Relaxed surfaces of Ga2GeO5 (P-1)

Miller indices refer to the conventional cell with roughly a = 7.5 Å, b = 8.2 Å, c = 5.8 Å, alpha = 90.0°, beta = 101.1°, gamma = 106.0°. A slab's termination, or an adsorbate's site, needn't be the most stable one. Unless it was free, the lattice is the bulk crystal's, which may come from another functional.

A (100) slab with H2O added as an adsorbate (16 Ga, 8 Ge, 2 H and 41 O atoms), relaxed in r2SCAN with the first 18 atoms held:
67
Lattice="5.854 0 0 0.0011 8.2241 0 0 0 26.5625" pbc="T T F"
O 3.662 7.092 5.711
O 0.737 7.293 5.709
O 0.745 2.682 5.864
O 3.65 3.475 5.867
Ga 0.748 0.836 6.1
Ga 3.649 5.324 6.102
O 2.333 1.066 7.049
O 5.007 1.071 7.033
O 2.064 5.094 7.049
O 5.245 5.086 7.028
Ga 2.198 3.081 7.112
Ga 5.124 3.08 7.078
Ge 0.721 6.2 7.065
Ge 3.676 8.18 7.072
O 0.715 2.936 8.449
O 3.681 3.244 8.456
O 0.709 7.135 8.564
O 3.688 7.224 8.56
Ga 2.195 7.176 9.785
Ge 0.697 1.97 9.922
O 5.143 0.918 10.019
O 2.138 0.984 9.963
Ge 3.715 4.177 9.953
O 2.265 5.159 10.026
Ga 5.121 7.193 9.984
O 5.11 5.246 10.074
Ga 3.591 1.152 11.246
O 0.837 6.978 11.196
O 3.525 7.436 11.19
O 3.807 3.03 11.297
O 0.675 3.092 11.297
Ga 0.804 5.013 11.307
O 2.283 1.012 12.769
O 5.005 1.074 12.759
Ga 5.223 2.951 12.818
Ga 2.142 7.316 12.755
O 5.29 4.89 12.866
O 2.12 5.35 12.875
O 3.666 3.187 14.04
O 3.69 7.085 13.99
O 0.686 7.171 14.036
Ge 2.261 2.131 14.147
O 0.824 3.122 14.103
Ga 3.691 5.138 14.069
Ge 5.087 8.151 14.106
Ga 0.763 5.155 14.284
O 5.11 5.106 15.475
O 2.254 5.215 15.52
O 5.096 0.869 15.593
O 2.229 1.161 15.622
Ga 0.721 1.036 16.916
Ga 3.668 1.023 17.01
O 3.747 3.046 17.006
O 0.596 3.054 16.974
Ge 5.092 4.153 16.962
Ge 2.228 6.169 17.003
O 0.856 7.244 16.997
O 3.564 7.26 17.188
Ga 2.163 3.288 17.94
Ga 5.216 7.034 18.138
O 5.154 0.709 18.186
O 2.166 1.437 18.219
O 5.058 5.207 18.326
O 2.113 5.065 18.381
H 1.123 6.23 19.645
O 0.535 6.991 19.839
H 1.078 7.794 19.816

A (100) slab with H2O added as an adsorbate (16 Ga, 8 Ge, 2 H and 41 O atoms), relaxed in r2SCAN with the first 18 atoms held:
67
Lattice="5.854 0 0 0.0011 8.2241 0 0 0 26.5625" pbc="T T F"
O 3.662 7.092 5.711
O 0.737 7.293 5.709
O 0.745 2.682 5.864
O 3.65 3.475 5.867
Ga 0.748 0.836 6.1
Ga 3.649 5.324 6.102
O 2.333 1.066 7.049
O 5.007 1.071 7.033
O 2.064 5.094 7.049
O 5.245 5.086 7.028
Ga 2.198 3.081 7.112
Ga 5.124 3.08 7.078
Ge 0.721 6.2 7.065
Ge 3.676 8.18 7.072
O 0.715 2.936 8.449
O 3.681 3.244 8.456
O 0.709 7.135 8.564
O 3.688 7.224 8.56
Ga 2.195 7.178 9.784
Ge 0.696 1.972 9.923
O 5.142 0.919 10.024
O 2.136 0.986 9.96
Ge 3.716 4.177 9.953
O 2.265 5.159 10.018
Ga 5.121 7.193 9.986
O 5.111 5.245 10.08
Ga 3.587 1.151 11.246
O 0.835 6.98 11.194
O 3.524 7.436 11.188
O 3.804 3.029 11.297
O 0.67 3.094 11.3
Ga 0.813 5.015 11.304
O 2.278 1.01 12.762
O 5.001 1.072 12.769
Ga 5.212 2.951 12.818
Ga 2.145 7.312 12.756
O 5.275 4.89 12.882
O 2.114 5.348 12.857
O 3.657 3.183 14.038
O 3.701 7.079 13.986
O 0.687 7.166 14.04
Ge 2.248 2.131 14.141
O 0.805 3.115 14.111
Ga 3.683 5.131 14.081
Ge 5.094 8.151 14.114
Ga 0.756 5.146 14.273
O 5.137 5.081 15.527
O 2.245 5.191 15.473
O 5.124 0.866 15.613
O 2.216 1.155 15.601
Ga 0.75 1.021 16.976
Ga 3.661 1.007 16.952
O 3.779 3.018 17.017
Ge 5.139 4.103 16.996
Ge 2.207 6.123 16.969
O 0.849 7.219 16.991
O 3.553 7.223 16.99
O 0.635 3.016 17.156
Ga 5.128 6.979 17.939
Ga 2.271 3.234 18.138
O 5.124 0.607 18.217
O 2.214 1.339 18.19
O 2.137 5.063 18.326
O 5.048 5.203 18.38
H 4.017 4.054 19.661
H 3.977 2.494 19.851
O 3.429 3.294 19.857

A (100) slab with NH3 added as an adsorbate (16 Ga, 8 Ge, 3 H, 1 N and 40 O atoms), relaxed in r2SCAN with the first 18 atoms held:
68
Lattice="5.854 0 0 0.0011 8.2241 0 0 0 26.5625" pbc="T T F"
O 3.662 7.092 5.711
O 0.737 7.293 5.709
O 0.745 2.682 5.864
O 3.65 3.475 5.867
Ga 0.748 0.836 6.1
Ga 3.649 5.324 6.102
O 2.333 1.066 7.049
O 5.007 1.071 7.033
O 2.064 5.094 7.049
O 5.245 5.086 7.028
Ga 2.198 3.081 7.112
Ga 5.124 3.08 7.078
Ge 0.721 6.2 7.065
Ge 3.676 8.18 7.072
O 0.715 2.936 8.449
O 3.681 3.244 8.456
O 0.709 7.135 8.564
O 3.688 7.224 8.56
Ga 2.196 7.176 9.785
Ge 0.697 1.97 9.921
O 5.143 0.917 10.019
O 2.138 0.984 9.963
Ge 3.715 4.177 9.953
O 2.265 5.159 10.027
Ga 5.121 7.193 9.984
O 5.111 5.246 10.074
Ga 3.591 1.153 11.245
O 0.837 6.978 11.197
O 3.526 7.437 11.19
O 3.807 3.03 11.297
O 0.675 3.091 11.297
Ga 0.805 5.013 11.308
O 2.284 1.011 12.77
O 5.006 1.075 12.757
Ga 5.223 2.952 12.819
Ga 2.143 7.315 12.755
O 5.292 4.89 12.866
O 2.121 5.349 12.877
O 3.665 3.187 14.041
O 3.691 7.085 13.986
O 0.689 7.172 14.038
Ge 2.261 2.129 14.148
O 0.825 3.122 14.103
Ga 3.69 5.139 14.071
Ge 5.089 8.148 14.1
Ga 0.765 5.157 14.286
O 5.109 5.113 15.474
O 2.252 5.229 15.527
O 5.096 0.856 15.59
O 2.224 1.152 15.622
Ga 0.715 1.035 16.917
Ga 3.666 1.022 17.002
O 3.744 3.043 16.973
O 0.597 3.054 16.951
Ge 5.09 4.148 16.952
Ge 2.232 6.166 17.023
O 0.865 7.248 17.048
O 3.568 7.258 17.218
Ga 2.164 3.288 17.912
O 5.142 0.74 18.177
O 2.165 1.447 18.22
Ga 5.215 7.039 18.172
O 5.068 5.189 18.324
O 2.13 5.048 18.387
H 1.07 6.267 19.83
N 0.444 7.068 19.934
H 0.979 7.934 19.906
H 5.805 7.004 20.814

A (100) slab with NH3 added as an adsorbate (16 Ga, 8 Ge, 3 H, 1 N and 40 O atoms), relaxed in r2SCAN with the first 18 atoms held:
68
Lattice="5.854 0 0 0.0011 8.2241 0 0 0 26.5625" pbc="T T F"
O 3.662 7.092 5.711
O 0.737 7.293 5.709
O 0.745 2.682 5.864
O 3.65 3.475 5.867
Ga 0.748 0.836 6.1
Ga 3.649 5.324 6.102
O 2.333 1.066 7.049
O 5.007 1.071 7.033
O 2.064 5.094 7.049
O 5.245 5.086 7.028
Ga 2.198 3.081 7.112
Ga 5.124 3.08 7.078
Ge 0.721 6.2 7.065
Ge 3.676 8.18 7.072
O 0.715 2.936 8.449
O 3.681 3.244 8.456
O 0.709 7.135 8.564
O 3.688 7.224 8.56
Ga 2.195 7.177 9.784
Ge 0.696 1.971 9.922
O 5.142 0.919 10.024
O 2.137 0.986 9.958
Ge 3.716 4.176 9.954
O 2.265 5.158 10.019
Ga 5.12 7.193 9.986
O 5.111 5.245 10.082
Ga 3.587 1.149 11.245
O 0.835 6.98 11.194
O 3.524 7.435 11.188
O 3.803 3.029 11.299
O 0.669 3.094 11.298
Ga 0.813 5.015 11.307
O 2.275 1.009 12.757
O 4.997 1.072 12.77
Ga 5.217 2.95 12.817
Ga 2.138 7.312 12.758
O 5.276 4.891 12.885
O 2.109 5.348 12.859
O 3.668 3.181 14.045
O 3.695 7.079 13.986
O 0.679 7.164 14.042
Ge 2.258 2.133 14.133
O 0.814 3.114 14.099
Ga 3.681 5.129 14.071
Ge 5.086 8.152 14.117
Ga 0.75 5.142 14.285
O 5.111 5.067 15.531
O 2.253 5.181 15.469
O 5.137 0.875 15.613
O 2.264 1.166 15.597
Ga 0.79 1.006 16.92
O 0.909 7.215 16.948
Ga 3.697 1.024 17
O 0.643 3.02 17.045
Ge 5.13 4.105 17.013
Ge 2.272 6.125 16.957
O 3.617 7.229 16.974
O 3.792 3.013 17.206
Ga 5.196 6.98 17.907
O 5.196 0.6 18.217
O 2.22 1.308 18.179
Ga 2.146 3.23 18.171
O 2.304 5.079 18.324
O 5.237 5.22 18.382
H 0.426 4.01 19.806
H 0.534 2.346 19.925
N 1.059 3.217 19.93
H 1.555 3.31 20.807

A (100) slab (16 Ga, 8 Ge and 40 O atoms), relaxed in r2SCAN with the first 18 atoms held:
64
Lattice="5.854 0 0 0.0011 8.2241 0 0 0 26.5625" pbc="T T F"
O 3.662 7.092 5.711
O 0.737 7.293 5.709
O 0.745 2.682 5.864
O 3.65 3.475 5.867
Ga 0.748 0.836 6.1
Ga 3.649 5.324 6.102
O 2.333 1.066 7.049
O 5.007 1.071 7.033
O 2.064 5.094 7.049
O 5.245 5.086 7.028
Ga 2.198 3.081 7.112
Ga 5.124 3.08 7.078
Ge 0.721 6.2 7.065
Ge 3.676 8.18 7.072
O 0.715 2.936 8.449
O 3.681 3.244 8.456
O 0.709 7.135 8.564
O 3.688 7.224 8.56
Ga 2.195 7.177 9.784
Ge 0.697 1.971 9.922
O 5.143 0.918 10.022
O 2.137 0.985 9.961
Ge 3.716 4.176 9.954
O 2.266 5.158 10.023
Ga 5.121 7.193 9.985
O 5.111 5.245 10.078
Ga 3.589 1.15 11.246
O 0.836 6.978 11.196
O 3.524 7.436 11.189
O 3.804 3.028 11.298
O 0.672 3.093 11.299
Ga 0.809 5.013 11.307
O 2.277 1.009 12.766
O 4.999 1.074 12.766
Ga 5.215 2.952 12.819
Ga 2.141 7.313 12.758
O 5.279 4.89 12.876
O 2.114 5.347 12.869
O 3.66 3.184 14.042
O 3.694 7.081 13.986
O 0.685 7.168 14.042
Ge 2.253 2.131 14.143
O 0.812 3.117 14.104
Ga 3.684 5.133 14.079
Ge 5.089 8.15 14.11
Ga 0.755 5.149 14.281
O 5.116 5.102 15.505
O 2.242 5.192 15.501
O 5.121 0.858 15.608
O 2.233 1.163 15.615
Ga 0.75 1.02 16.953
Ga 3.677 1.02 16.987
O 0.614 3.035 17.015
O 3.795 3.031 17.029
Ge 5.126 4.146 16.992
Ge 2.228 6.125 17
O 0.884 7.231 17.019
O 3.557 7.24 17.038
Ga 2.201 3.265 17.963
Ga 5.154 7.002 17.966
O 5.151 0.627 18.199
O 2.203 1.419 18.2
O 2.207 5.031 18.357
O 5.134 5.233 18.355
